Relaxed structures from a DFT study of gaseous TaMe3; name: trimethyltantalum

They can include metastable forms and fragments. An ion may have rearranged or come apart. Learned potentials proposed many of the starting structures.

The neutral form of TaMe3 (3 C, 9 H and 1 Ta atoms, singlet), relaxed in ωB97X-D3(BJ):
13
pbc="F F F"
Ta -0.076 0.167 -0.023
C -1.817 -0.302 -1.142
H -2.287 0.699 -1.276
H -1.614 -0.723 -2.141
H -2.535 -0.95 -0.611
C -0.026 -0.094 2.088
H 0.87 -0.671 2.381
H -0.916 -0.592 2.509
H 0.051 0.92 2.534
C 1.823 0.344 -0.967
H 2.573 -0.269 -0.434
H 1.833 0.061 -2.033
H 2.121 1.41 -0.885

The cation of TaMe3 (3 C, 9 H and 1 Ta atoms, charge +1, doublet), relaxed in ωB97X-D3(BJ):
13
pbc="F F F"
Ta -0.078 0.543 0.032
C -1.682 -0.192 -1.047
H -2.275 0.726 -1.273
H -1.394 -0.662 -2.004
H -2.322 -0.885 -0.473
C -0.043 -0.132 1.987
H 0.922 -0.578 2.284
H -0.863 -0.832 2.228
H -0.195 0.802 2.577
C 1.73 0.294 -0.941
H 2.502 -0.196 -0.322
H 1.644 -0.231 -1.908
H 2.053 1.343 -1.139

The anion of TaMe3 (3 C, 9 H and 1 Ta atoms, charge -1, doublet), relaxed in ωB97X-D3(BJ):
13
pbc="F F F"
Ta -0.186 -0.014 -0.146
C -2.027 -0.331 -1.298
H -2.516 0.669 -1.261
H -1.877 -0.609 -2.358
H -2.703 -1.071 -0.827
C 0.107 -0.008 2.027
H 0.797 -0.835 2.309
H -0.826 -0.143 2.606
H 0.562 0.955 2.347
C 1.881 0.305 -0.783
H 2.507 -0.513 -0.364
H 2.036 0.321 -1.878
H 2.243 1.274 -0.374
